Relaxed structures from a DFT study of these cases:
- a Ge dangling bond (backed by two Ge and one O) with added H near the interface of HfO2 on Ge(001)
- a Ge dangling bond (backed by two Ge and one O) near the interface of HfO2 on Ge(001)

They can include metastable forms and reference structures, such as a clean host or a free molecule. Learned potentials proposed many of the starting structures, and made any amorphous part.

A periodic cell (Ge88H5Hf37O86, charge +1), relaxed in r2SCAN:
216
Lattice="11.3521 0 0 0 11.3521 0 -0.0988 -0.4446 27.7928" pbc="T T T"
Ge 11.083 8.855 0.38
Ge 0.442 2.491 0.463
Ge 8.208 5.556 0.503
Ge 5.901 7.995 0.47
Ge 8.753 0.044 0.639
Ge 2.723 0.061 0.587
Ge 5.168 3.262 0.65
Ge 3.358 5.037 0.652
Ge 9.865 7.071 1.639
Ge 7.11 9.831 1.699
Ge 4.248 1.402 1.921
Ge 1.516 4.123 1.948
Ge 4.243 6.946 1.918
Ge 1.32 9.927 1.929
Ge 10.145 1.434 2.008
Ge 6.987 4.138 2.021
Ge 11.329 5.646 3.133
Ge 2.791 8.44 3.239
Ge 8.519 8.45 3.218
Ge 5.689 11.246 3.189
Ge 8.581 2.795 3.298
Ge 2.821 2.687 3.439
Ge 5.687 5.657 3.424
Ge 0.028 11.286 3.476
Ge 7.185 1.265 4.613
Ge 4.216 4.214 4.743
Ge 9.956 4.266 4.699
Ge 1.385 7 4.657
Ge 9.891 9.828 4.747
Ge 4.262 9.85 4.669
Ge 7.123 7.091 4.756
Ge 1.423 1.343 4.888
Ge 5.942 2.956 5.897
Ge 2.793 5.611 6.143
Ge 11.324 8.389 6.116
Ge 8.494 -0.094 6.165
Ge 11.322 2.809 6.183
Ge 8.552 5.675 6.152
Ge 5.659 8.463 6.153
Ge 2.812 11.177 6.175
H 5.081 1.915 6.853
Ge 9.902 1.346 7.573
Ge 1.405 4.213 7.594
Ge 7.158 4.231 7.583
Ge 4.212 7.028 7.552
Ge 9.948 7.037 7.623
Ge 1.369 9.775 7.577
Ge 7.08 9.861 7.591
Ge 4.051 1.088 7.853
Ge 11.317 -0.115 8.965
Ge 8.517 2.772 9.009
Ge -0.006 5.602 9.033
Ge 5.627 5.591 8.954
Ge 2.782 8.386 9.014
Ge 8.52 8.472 9.023
Ge 2.793 2.8 9.057
Ge 5.711 11.192 9.116
Ge 7.065 7.007 10.346
Ge 1.369 1.299 10.376
Ge 7.109 1.363 10.444
Ge 9.962 4.162 10.444
Ge 4.203 9.776 10.433
Ge 4.249 4.207 10.47
Ge 1.356 7.021 10.495
Ge 9.941 9.874 10.502
Ge 2.791 -0.099 11.774
Ge 0.008 2.673 11.848
Ge 8.53 5.66 11.756
Ge 5.619 8.342 11.799
Ge 8.571 0.017 11.899
Ge 5.678 2.752 11.85
Ge 2.732 5.562 11.894
Ge -0.009 8.455 11.989
Ge 7.286 4.084 13.146
Ge 7.04 9.895 13.078
Ge 4.149 1.355 13.18
Ge 1.313 4.134 13.322
Ge 4.178 6.947 13.271
Ge 10.03 1.332 13.444
Ge 9.888 6.987 13.368
Ge 1.47 9.915 13.357
Ge 5.891 5.619 14.315
Ge 5.499 -0.188 14.444
Ge 9.115 3.282 14.627
Ge 10.807 5.088 14.568
Ge 8.179 8.346 14.55
Ge 3.175 8.723 14.641
Ge 2.615 2.542 14.688
O 6.751 7.207 14.699
Ge 0.263 0.077 14.921
O 4.37 9.994 15.231
O 1.474 1.341 15.528
H 6.315 0.473 15.568
O 5.834 5.177 16.024
H 11.259 5.339 15.996
O 3.551 2.86 16.102
O 2.56 8.46 16.234
O 8.699 2.994 16.325
O 7.98 8.8 16.251
O 10.866 10.792 16.342
O 2.982 5.638 16.351
O 8.444 5.918 16.665
Hf 6.553 7.101 16.862
O -0.017 7.909 17.018
O 4.932 8.058 17.176
O 4.299 0.532 17.329
Hf 1.804 6.899 17.431
O 8.056 0.489 17.482
O 5.757 3.016 17.51
Hf 7.469 4.165 17.476
Hf 3.961 4.4 17.543
O 2.054 10.64 17.538
Hf 3.995 9.801 17.569
Hf 2.398 1.3 17.734
O 0.23 5.638 17.91
Hf 6.181 1.091 17.959
Hf 0.223 9.706 18.049
O 2.174 3.327 18.086
Hf 9.8 6.714 18.19
Hf 8.145 9.814 18.154
O 6.08 10.267 18.189
O 5.807 5.616 18.363
Hf 9.708 1.547 18.503
O 7.578 7.698 18.521
O 0.473 1.202 18.577
O 9.831 8.614 18.842
O 9.833 10.893 18.842
O 2.775 5.671 18.887
O 1.84 8.326 18.898
O 8.01 2.7 18.979
O 10.433 3.471 18.962
O 8.293 5.245 18.968
Hf 0.88 4.266 19.283
O 3.932 9.882 19.58
O 2.86 1.116 19.753
O 5.731 0.96 19.858
O 4.222 3.756 19.853
Hf 6.756 6.43 19.936
O 0.562 10.216 20.067
O 7.729 10.176 20.127
O 10.212 6.132 20.168
Hf 9.044 4.018 20.465
O 5.941 8.156 20.509
O 10.061 1.373 20.603
Hf 5.728 10.234 20.582
Hf 0.969 0.86 20.673
O 1.243 2.88 20.815
Hf 3.386 5.432 20.843
Hf 2.398 9.099 20.756
Hf 4.411 2.085 20.885
O 1.228 5.449 21.007
Hf 9.565 10.391 20.951
O 7.829 5.428 21.337
O 3.33 7.357 21.326
O 5.349 5.777 21.474
O 10.442 3.926 21.906
Hf 10.968 6.75 21.923
O 9.53 8.575 21.896
O 4.161 9.546 22.044
O 2.005 10.844 21.993
O 8.05 3.009 22.058
O 0.889 8.322 22.137
O 5.422 0.322 22.219
O 8.358 0.139 22.349
O 10.89 -0.136 22.363
Hf 5.149 7.759 22.4
O 3.206 1.752 22.471
O 5.333 3.142 22.479
O 3.034 4.4 22.532
Hf 1.006 3.899 22.616
Hf 9.662 1.837 22.727
O 6.738 9.221 22.714
Hf 6.76 4.49 22.767
Hf 3.644 -0.12 23.292
O 9.529 6.445 23.342
O 0.357 2.046 23.363
O 6.766 6.699 23.373
O 0.626 5.729 23.525
Hf 0.595 9.88 23.451
Hf 8.377 8.21 23.633
Hf 6.806 -0.177 23.727
Hf 3.858 3.205 23.962
O 4.59 7.482 24.328
O 2.429 9.88 24.313
O 9.575 3.41 24.42
O 10.322 9.065 24.433
O 9.259 0.988 24.602
O 4.999 10.427 24.618
O 6.696 1.642 24.728
O 1.867 3.697 24.655
O 7.404 4.529 24.728
O 4.91 4.724 24.755
O 3.11 1.401 24.914
O 7.962 9.888 24.886
Hf 9.396 5.391 25.047
O 0.279 -0.13 25.13
Hf 1.137 1.73 25.21
Hf 6.091 6.309 25.28
Hf 1.454 5.739 25.43
O 8.134 6.996 25.462
Hf 3.688 8.884 25.545
Hf 8.237 2.477 25.601
Hf 9.703 10.644 25.572
O 2.186 7.533 25.697
O 11.012 5.753 26.169
O 11.215 2.489 26.642
O 5.265 7.835 26.629
O 8.648 4.125 26.948
O 2.622 4.943 26.894
H 0.316 8.071 26.858
O 8.496 0.606 26.98
H 5.539 2.413 27.032
O 3.42 9.938 27.254
O 1.597 0.888 27.577
O 6.709 6.073 27.612
O 9.855 9.787 27.574

A periodic cell (Ge88H5Hf37O86, net moment 1 μB), relaxed in r2SCAN:
216
Lattice="11.3521 0 0 0 11.3521 0 -0.0988 -0.4446 27.7928" pbc="T T T"
Ge 11.07 8.835 0.404
Ge 0.405 2.489 0.477
Ge 8.186 5.521 0.529
Ge 5.886 7.955 0.485
Ge 2.694 0.061 0.582
Ge 8.758 0.034 0.652
Ge 5.145 3.27 0.653
Ge 3.336 5.037 0.667
Ge 9.839 7.054 1.664
Ge 7.111 9.802 1.669
Ge 4.218 1.407 1.905
Ge 1.315 9.915 1.935
Ge 1.499 4.114 1.963
Ge 4.227 6.929 1.954
Ge 10.09 1.451 2.061
Ge 6.954 4.103 2.069
Ge 5.652 11.2 3.111
Ge 11.292 5.616 3.153
Ge 8.5 8.444 3.237
Ge 2.763 8.421 3.262
Ge 8.476 2.723 3.415
Ge 2.818 2.699 3.459
Ge 5.665 5.635 3.463
Ge 0.029 11.291 3.471
Ge 9.914 4.236 4.723
Ge 1.357 6.984 4.674
Ge 9.917 9.819 4.741
Ge 4.241 9.858 4.657
Ge 4.221 4.194 4.806
Ge 7.11 7.081 4.774
Ge 6.894 1.095 4.86
Ge 1.426 1.336 4.895
H 5.921 0.164 5.817
Ge 2.785 5.618 6.147
Ge -0.011 8.405 6.135
Ge 2.887 -0.093 6.205
Ge -0.015 2.821 6.191
Ge 5.661 2.806 6.185
Ge 8.532 5.663 6.175
Ge 5.666 8.486 6.155
Ge 8.563 11.227 6.195
Ge 4.288 1.363 7.619
Ge 9.923 1.366 7.589
Ge 1.42 4.218 7.616
Ge 7.112 4.21 7.572
Ge 4.218 7.04 7.55
Ge 9.946 7.039 7.627
Ge 1.415 9.82 7.559
Ge 7.115 9.858 7.61
Ge -0.008 -0.102 8.967
Ge 5.706 -0.073 9.017
Ge 2.843 2.777 9.012
Ge 8.512 2.795 9.007
Ge 0.002 5.614 9.033
Ge 5.636 5.604 8.962
Ge 2.798 8.413 9.007
Ge 8.53 8.463 9.043
Ge 1.402 1.326 10.356
Ge 7.115 1.363 10.426
Ge 9.968 4.175 10.442
Ge 7.07 7.014 10.361
Ge 4.237 9.842 10.374
Ge 4.239 4.215 10.456
Ge 1.369 7.04 10.486
Ge 9.957 9.882 10.497
Ge 2.809 -0.081 11.755
Ge 0.029 2.686 11.833
Ge 5.685 2.763 11.832
Ge 8.531 5.661 11.766
Ge 5.628 8.392 11.768
Ge 8.581 0.03 11.888
Ge 2.741 5.577 11.887
Ge 0.004 8.467 11.985
Ge 7.052 9.914 13.079
Ge 4.161 1.366 13.175
Ge 7.287 4.083 13.152
Ge 4.193 6.979 13.242
Ge 1.323 4.147 13.318
Ge 1.489 9.93 13.343
Ge 10.044 1.347 13.43
Ge 9.895 6.999 13.363
Ge 5.892 5.633 14.303
Ge 5.506 -0.176 14.446
Ge 8.184 8.357 14.548
Ge 9.125 3.288 14.627
Ge 10.814 5.098 14.559
Ge 3.183 8.733 14.635
Ge 2.62 2.546 14.684
O 6.758 7.216 14.703
Ge 0.267 0.082 14.908
O 4.382 9.998 15.241
O 1.478 1.343 15.53
H 6.316 0.482 15.578
O 5.832 5.189 16.017
H 11.263 5.353 15.986
O 3.538 2.852 16.118
O 2.568 8.458 16.231
O 8.717 2.996 16.333
O 7.981 8.802 16.257
O 10.875 10.792 16.334
O 2.982 5.634 16.355
O 8.444 5.919 16.671
Hf 6.554 7.102 16.858
O -0.016 7.909 17.021
O 4.934 8.055 17.193
O 4.3 0.533 17.337
Hf 1.807 6.9 17.43
O 8.056 0.486 17.483
O 5.762 3.016 17.5
Hf 7.473 4.166 17.469
Hf 3.962 4.4 17.544
O 2.055 10.643 17.538
Hf 3.993 9.801 17.564
Hf 2.399 1.305 17.721
O 0.232 5.643 17.924
Hf 6.184 1.093 17.961
Hf 0.223 9.708 18.041
O 2.173 3.329 18.099
Hf 9.799 6.713 18.196
Hf 8.144 9.811 18.154
O 6.081 10.267 18.196
O 5.807 5.611 18.363
Hf 9.707 1.545 18.498
O 7.58 7.694 18.525
O 0.472 1.202 18.573
O 9.832 8.614 18.848
O 9.833 10.892 18.838
O 2.78 5.673 18.891
O 1.845 8.326 18.895
O 8.006 2.694 18.977
O 10.43 3.469 18.966
O 8.292 5.238 18.97
Hf 0.876 4.264 19.288
O 3.929 9.882 19.578
O 2.858 1.118 19.752
O 5.73 0.961 19.86
O 4.224 3.751 19.859
Hf 6.754 6.424 19.934
O 0.56 10.213 20.063
O 7.729 10.174 20.131
O 10.206 6.131 20.175
Hf 9.039 4.01 20.468
O 5.94 8.151 20.509
O 10.057 1.369 20.602
Hf 5.724 10.231 20.577
Hf 0.97 0.855 20.665
O 1.235 2.874 20.822
Hf 3.382 5.427 20.846
Hf 2.398 9.094 20.753
Hf 4.407 2.079 20.89
O 1.225 5.444 21.008
Hf 9.566 10.383 20.951
O 7.825 5.421 21.338
O 3.328 7.352 21.329
O 5.346 5.771 21.475
O 10.437 3.925 21.911
Hf 10.962 6.742 21.931
O 9.526 8.567 21.901
O 4.162 9.542 22.04
O 2.005 10.838 21.987
O 8.044 3.001 22.056
O 0.884 8.316 22.131
O 5.421 0.315 22.22
O 10.892 -0.141 22.36
O 8.359 0.131 22.355
Hf 5.149 7.753 22.402
O 3.202 1.743 22.475
O 5.327 3.135 22.491
O 3.027 4.389 22.533
Hf 0.998 3.892 22.623
Hf 9.657 1.829 22.733
O 6.739 9.21 22.721
Hf 6.757 4.484 22.771
Hf 3.641 -0.128 23.294
O 0.346 2.044 23.377
O 9.526 6.433 23.357
O 6.76 6.69 23.376
Hf 0.593 9.872 23.449
O 0.633 5.726 23.521
Hf 8.372 8.198 23.642
Hf 6.802 -0.191 23.73
Hf 3.846 3.198 23.969
O 4.586 7.476 24.326
O 2.431 9.864 24.301
O 9.553 3.402 24.424
O 10.325 9.052 24.434
O 9.282 0.974 24.609
O 4.997 10.421 24.618
O 6.713 1.621 24.738
O 1.858 3.689 24.663
O 7.383 4.53 24.731
O 4.885 4.717 24.767
O 3.098 1.392 24.918
O 7.966 9.88 24.889
O 0.285 -0.146 25.127
Hf 9.369 5.379 25.064
Hf 1.123 1.719 25.229
Hf 6.076 6.296 25.288
Hf 1.444 5.731 25.437
O 8.118 6.993 25.47
Hf 8.252 2.441 25.626
Hf 3.676 8.87 25.553
Hf 9.71 10.626 25.582
O 2.174 7.527 25.69
O 10.998 5.736 26.164
O 11.179 2.477 26.646
O 5.236 7.802 26.643
O 2.601 4.952 26.906
H 0.287 8.038 26.878
O 8.507 0.595 26.982
H 5.536 2.444 27.036
O 8.628 4.106 26.958
O 3.388 9.949 27.233
O 1.544 0.873 27.569
O 6.685 6.028 27.616
O 9.864 9.783 27.579

A periodic cell (Ge88H5Hf37O86, charge -1), relaxed in r2SCAN:
216
Lattice="11.3521 0 0 0 11.3521 0 -0.0988 -0.4446 27.7928" pbc="T T T"
Ge 11.07 8.838 0.415
Ge 0.397 2.478 0.468
Ge 8.17 5.52 0.527
Ge 5.891 7.961 0.482
Ge 2.702 0.083 0.571
Ge 8.786 0.05 0.666
Ge 5.166 3.287 0.67
Ge 3.337 5.03 0.671
Ge 9.833 7.051 1.661
Ge 7.113 9.818 1.667
Ge 4.234 1.41 1.907
Ge 4.227 6.926 1.943
Ge 1.316 9.933 1.922
Ge 1.488 4.112 1.953
Ge 10.089 1.503 2.07
Ge 6.993 4.09 2.082
Ge 5.643 11.187 3.125
Ge 11.279 5.609 3.163
Ge 2.758 8.421 3.24
Ge 8.5 8.451 3.234
Ge 5.678 5.634 3.444
Ge 0.026 -0.041 3.453
Ge 8.381 2.6 3.487
Ge 2.818 2.702 3.452
Ge 4.216 9.837 4.642
Ge 9.872 4.196 4.665
Ge 1.35 6.985 4.656
Ge 9.921 9.832 4.733
Ge 4.228 4.203 4.796
Ge 7.109 7.081 4.77
Ge 1.423 1.34 4.891
Ge 6.759 0.964 5.009
H 5.78 0.056 5.957
Ge 2.78 5.624 6.13
Ge 8.541 5.649 6.149
Ge -0.008 8.409 6.12
Ge 5.655 8.482 6.144
Ge 5.655 2.814 6.185
Ge 11.32 2.832 6.166
Ge 2.879 11.25 6.192
Ge 8.561 11.219 6.2
Ge 4.218 7.035 7.542
Ge 4.284 1.356 7.606
Ge 9.926 1.362 7.577
Ge 1.415 4.216 7.598
Ge 7.103 4.22 7.561
Ge 9.943 7.037 7.607
Ge 1.407 9.826 7.554
Ge 7.106 9.85 7.606
Ge -0.011 -0.097 8.966
Ge 5.701 -0.075 9.01
Ge 2.836 2.772 8.998
Ge 8.507 2.794 8.991
Ge -0.001 5.614 9.017
Ge 5.636 5.606 8.961
Ge 2.796 8.415 8.996
Ge 8.523 8.453 9.034
Ge 1.4 1.328 10.353
Ge 7.113 1.362 10.417
Ge 4.235 4.21 10.444
Ge 9.964 4.172 10.428
Ge 7.069 7.01 10.36
Ge 4.235 9.842 10.369
Ge 1.368 7.039 10.474
Ge 9.953 9.879 10.486
Ge 2.807 -0.081 11.751
Ge 0.025 2.686 11.825
Ge 5.683 2.762 11.825
Ge 8.529 5.655 11.761
Ge 5.628 8.393 11.762
Ge 8.579 0.029 11.88
Ge 2.741 5.576 11.876
Ge 0.002 8.465 11.975
Ge 7.052 9.915 13.075
Ge 4.162 1.364 13.17
Ge 7.285 4.08 13.151
Ge 4.193 6.979 13.233
Ge 1.324 4.145 13.31
Ge 1.486 9.93 13.338
Ge 10.041 1.346 13.425
Ge 9.896 6.995 13.354
Ge 5.891 5.634 14.3
Ge 5.507 -0.176 14.442
Ge 8.187 8.357 14.541
Ge 9.125 3.285 14.625
Ge 10.815 5.094 14.551
Ge 3.185 8.734 14.627
Ge 2.623 2.545 14.679
O 6.761 7.215 14.706
Ge 0.265 0.083 14.904
O 4.387 9.995 15.243
O 1.48 1.344 15.53
H 6.312 0.484 15.578
O 5.833 5.191 16.018
H 11.262 5.351 15.976
O 3.538 2.848 16.119
O 2.579 8.456 16.228
O 8.726 2.997 16.338
O 7.984 8.801 16.254
O 10.878 10.793 16.336
O 2.986 5.63 16.352
O 8.45 5.918 16.673
Hf 6.562 7.103 16.856
O -0.004 7.909 17.017
O 4.938 8.046 17.204
O 4.304 0.531 17.333
Hf 1.817 6.9 17.426
O 8.064 0.488 17.483
O 5.77 3.013 17.497
Hf 7.482 4.165 17.472
Hf 3.971 4.399 17.54
O 2.061 10.643 17.532
Hf 3.998 9.795 17.558
Hf 2.405 1.307 17.712
O 0.242 5.645 17.925
Hf 6.187 1.087 17.952
Hf 0.23 9.71 18.036
O 2.183 3.33 18.1
Hf 8.153 9.812 18.15
Hf 9.808 6.712 18.194
O 6.088 10.265 18.183
O 5.819 5.606 18.365
Hf 9.714 1.549 18.499
O 7.588 7.695 18.524
O 0.478 1.206 18.568
O 9.84 8.615 18.833
O 9.839 10.895 18.844
O 2.793 5.674 18.887
O 1.859 8.327 18.89
O 8.016 2.7 18.981
O 10.439 3.473 18.966
O 8.303 5.241 18.971
Hf 0.886 4.265 19.288
O 3.939 9.886 19.574
O 2.866 1.122 19.746
O 5.737 0.959 19.852
O 4.234 3.753 19.857
Hf 6.763 6.427 19.933
O 0.576 10.214 20.055
O 7.733 10.175 20.126
O 10.215 6.138 20.175
Hf 9.049 4.015 20.471
O 5.945 8.153 20.503
O 10.064 1.376 20.602
Hf 5.731 10.232 20.578
Hf 0.978 0.856 20.66
O 1.239 2.875 20.821
Hf 3.392 5.429 20.843
Hf 2.408 9.099 20.75
Hf 4.417 2.08 20.887
O 1.237 5.445 21.002
Hf 9.565 10.395 20.956
O 7.835 5.429 21.338
O 3.336 7.354 21.325
O 5.354 5.774 21.474
O 10.447 3.932 21.914
Hf 10.976 6.742 21.934
O 9.534 8.575 21.896
O 4.171 9.546 22.036
O 2.015 10.842 21.982
O 8.053 3.01 22.052
O 0.893 8.32 22.126
O 5.428 0.323 22.216
O 10.904 -0.135 22.355
O 8.366 0.14 22.35
Hf 5.157 7.758 22.401
O 3.206 1.748 22.467
O 5.338 3.135 22.489
O 3.037 4.388 22.525
Hf 1.011 3.89 22.625
Hf 9.665 1.839 22.741
O 6.745 9.22 22.71
Hf 6.763 4.491 22.772
Hf 3.648 -0.121 23.293
O 0.351 2.05 23.387
O 9.541 6.436 23.358
O 6.769 6.704 23.369
Hf 0.602 9.877 23.447
O 0.654 5.727 23.514
Hf 8.381 8.2 23.637
Hf 6.808 -0.187 23.732
Hf 3.856 3.202 23.968
O 4.593 7.482 24.32
O 2.441 9.867 24.292
O 9.545 3.401 24.42
O 10.335 9.053 24.428
O 9.3 0.968 24.605
O 5.01 10.429 24.611
O 6.736 1.622 24.741
O 1.872 3.687 24.66
O 7.381 4.554 24.723
O 4.889 4.728 24.755
O 3.118 1.392 24.908
O 7.976 9.883 24.881
O 0.297 -0.148 25.124
Hf 9.367 5.379 25.071
Hf 1.138 1.715 25.242
Hf 6.084 6.306 25.29
Hf 1.456 5.73 25.44
O 8.129 7.008 25.46
Hf 8.276 2.424 25.646
Hf 3.68 8.872 25.556
Hf 9.722 10.622 25.587
O 2.184 7.529 25.683
O 11.006 5.732 26.153
O 11.172 2.473 26.63
O 5.24 7.818 26.636
O 8.631 4.118 26.943
O 2.607 4.952 26.903
H 0.28 8.036 26.887
O 8.524 0.6 26.976
H 5.535 2.458 27.043
O 3.385 9.964 27.216
O 1.572 0.901 27.532
O 6.687 6.041 27.581
O 9.868 9.785 27.571

A periodic cell (Ge88H5Hf37O86, charge +1), relaxed in HSE06:
216
Lattice="11.3521 0 0 0 11.3521 0 -0.0988 -0.4446 27.7928" pbc="T T T"
Ge 11.082 8.832 0.394
Ge 0.457 2.472 0.477
Ge 8.199 5.535 0.513
Ge 5.889 7.947 0.477
Ge 2.723 0.039 0.598
Ge 8.765 0.008 0.634
Ge 5.145 3.252 0.661
Ge 3.34 5.03 0.668
Ge 9.86 7.045 1.648
Ge 7.12 9.775 1.666
Ge 4.242 1.39 1.938
Ge 1.321 9.908 1.939
Ge 10.15 1.411 2.01
Ge 1.517 4.101 1.974
Ge 6.965 4.121 2.036
Ge 4.248 6.908 1.96
Ge 11.318 5.627 3.144
Ge 5.669 11.153 3.129
Ge 8.516 8.424 3.227
Ge 8.592 2.796 3.286
Ge 2.787 8.422 3.251
Ge 2.821 2.674 3.47
Ge 5.683 5.616 3.476
Ge 0.035 11.273 3.488
Ge 7.338 1.042 4.447
Ge 9.954 4.25 4.721
Ge 1.358 7.005 4.662
Ge 4.248 9.838 4.684
Ge 9.909 9.799 4.748
Ge 4.175 4.219 4.803
Ge 7.117 7.08 4.77
Ge 1.423 1.326 4.905
H 6.255 2.012 5.249
Ge -0.015 8.394 6.138
Ge -0.02 2.808 6.195
Ge 2.749 5.638 6.154
Ge 8.536 5.659 6.161
Ge 5.653 8.456 6.16
Ge 2.866 11.229 6.203
Ge 8.531 11.209 6.198
Ge 5.468 2.95 6.416
Ge 9.903 1.361 7.583
Ge 1.404 4.216 7.616
Ge 7.147 4.235 7.618
Ge 4.201 7.031 7.561
Ge 9.942 7.032 7.628
Ge 1.4 9.804 7.572
Ge 7.064 9.856 7.605
Ge 4.23 1.284 7.686
Ge -0.026 -0.105 8.962
Ge 2.817 2.784 9.033
Ge 8.516 2.779 9.031
Ge -0.006 5.611 9.043
Ge 5.621 5.613 8.98
Ge 2.787 8.406 9.021
Ge 8.522 8.48 9.024
Ge 5.7 -0.097 9.066
Ge 1.38 1.315 10.362
Ge 7.11 1.36 10.444
Ge 7.065 7.035 10.353
Ge 4.218 9.825 10.401
Ge 4.23 4.214 10.465
Ge 9.968 4.174 10.453
Ge 1.362 7.034 10.498
Ge 9.948 9.883 10.496
Ge 8.53 5.68 11.748
Ge 2.793 -0.084 11.764
Ge 0.02 2.682 11.84
Ge 5.669 2.76 11.832
Ge 5.62 8.384 11.783
Ge 8.579 0.026 11.896
Ge 2.734 5.574 11.9
Ge -0.005 8.466 11.984
Ge 7.276 4.098 13.111
Ge 7.047 9.913 13.078
Ge 4.148 1.37 13.174
Ge 1.314 4.141 13.323
Ge 4.191 6.974 13.256
Ge 1.473 9.925 13.348
Ge 10.037 1.343 13.436
Ge 9.887 7.004 13.359
Ge 5.904 5.638 14.301
Ge 5.494 -0.176 14.437
Ge 10.792 5.09 14.548
Ge 8.182 8.36 14.547
Ge 9.089 3.294 14.588
Ge 3.176 8.731 14.639
Ge 2.607 2.541 14.69
O 6.769 7.215 14.686
Ge 0.263 0.078 14.916
O 4.36 10.011 15.211
O 1.469 1.339 15.514
H 6.316 0.479 15.559
O 5.857 5.188 16.002
H 11.24 5.335 15.978
O 3.525 2.851 16.112
O 2.575 8.45 16.229
O 7.987 8.808 16.244
O 8.636 3.018 16.267
O 10.883 10.77 16.33
O 2.989 5.629 16.361
O 8.453 5.932 16.667
Hf 6.565 7.108 16.849
O 0.002 7.892 17.01
O 4.958 8.087 17.145
O 4.306 0.538 17.334
Hf 1.806 6.892 17.427
O 8.067 0.49 17.504
O 5.751 3.022 17.51
Hf 7.457 4.175 17.465
O 2.063 10.641 17.528
Hf 3.95 4.387 17.552
Hf 4.007 9.812 17.554
Hf 2.398 1.295 17.732
O 0.233 5.625 17.908
Hf 6.19 1.099 17.967
Hf 0.232 9.691 18.045
O 2.174 3.319 18.099
Hf 9.808 6.7 18.176
Hf 8.152 9.811 18.161
O 6.083 10.284 18.202
O 5.812 5.626 18.346
Hf 9.709 1.535 18.536
O 7.568 7.708 18.519
O 0.47 1.201 18.579
O 9.831 8.606 18.795
O 2.768 5.662 18.893
O 1.834 8.314 18.895
O 9.837 10.881 18.869
O 8.01 2.71 18.965
O 10.428 3.465 18.967
O 8.29 5.253 18.961
Hf 0.877 4.258 19.286
O 3.931 9.867 19.564
O 2.859 1.114 19.754
O 5.724 0.969 19.86
O 4.219 3.76 19.858
Hf 6.753 6.436 19.924
O 0.595 10.216 20.052
O 7.724 10.179 20.132
O 10.212 6.127 20.17
Hf 9.041 4.032 20.46
O 5.949 8.16 20.519
O 10.049 1.369 20.613
Hf 5.717 10.237 20.562
Hf 0.974 0.849 20.666
Hf 2.4 9.097 20.744
O 1.236 2.873 20.819
Hf 3.382 5.434 20.845
Hf 4.406 2.089 20.888
O 1.224 5.44 21.009
Hf 9.541 10.414 20.981
O 7.817 5.432 21.326
O 3.33 7.356 21.335
O 5.346 5.783 21.464
O 10.437 3.918 21.906
Hf 10.967 6.753 21.923
O 9.532 8.588 21.904
O 4.167 9.55 22.028
O 2.008 10.836 21.993
O 8.051 3.025 22.053
O 0.886 8.324 22.127
O 5.423 0.313 22.219
O 10.904 -0.127 22.356
O 8.361 0.151 22.368
Hf 5.151 7.761 22.396
O 3.212 1.744 22.474
O 5.331 3.142 22.48
O 3.029 4.388 22.523
Hf 1.002 3.903 22.612
Hf 9.661 1.857 22.735
O 6.745 9.214 22.736
Hf 6.754 4.498 22.76
Hf 3.645 -0.13 23.287
O 9.53 6.451 23.346
O 0.35 2.062 23.373
O 6.759 6.692 23.369
Hf 0.6 9.88 23.442
O 0.626 5.73 23.522
Hf 8.38 8.212 23.641
Hf 6.793 -0.193 23.733
Hf 3.853 3.204 23.955
O 4.602 7.494 24.331
O 2.434 9.869 24.307
O 9.559 3.414 24.424
O 10.329 9.073 24.43
O 9.29 0.999 24.617
O 4.993 10.427 24.619
O 6.714 1.621 24.745
O 1.869 3.703 24.654
O 7.395 4.536 24.724
O 4.902 4.722 24.747
O 3.103 1.408 24.909
O 7.975 9.895 24.887
Hf 9.378 5.391 25.044
O 0.293 -0.132 25.125
Hf 1.134 1.733 25.206
Hf 6.084 6.302 25.272
Hf 1.445 5.734 25.435
O 8.12 6.998 25.457
Hf 8.244 2.462 25.609
Hf 3.68 8.872 25.551
Hf 9.716 10.645 25.571
O 2.184 7.524 25.693
O 10.997 5.75 26.157
O 5.236 7.794 26.649
O 11.239 2.478 26.663
O 2.593 4.956 26.922
H 0.327 8.032 26.883
O 8.507 0.579 26.988
H 5.52 2.398 27.047
O 8.633 4.109 26.959
O 3.42 9.929 27.262
O 1.596 0.862 27.609
O 6.711 6.05 27.622
O 9.868 9.763 27.576
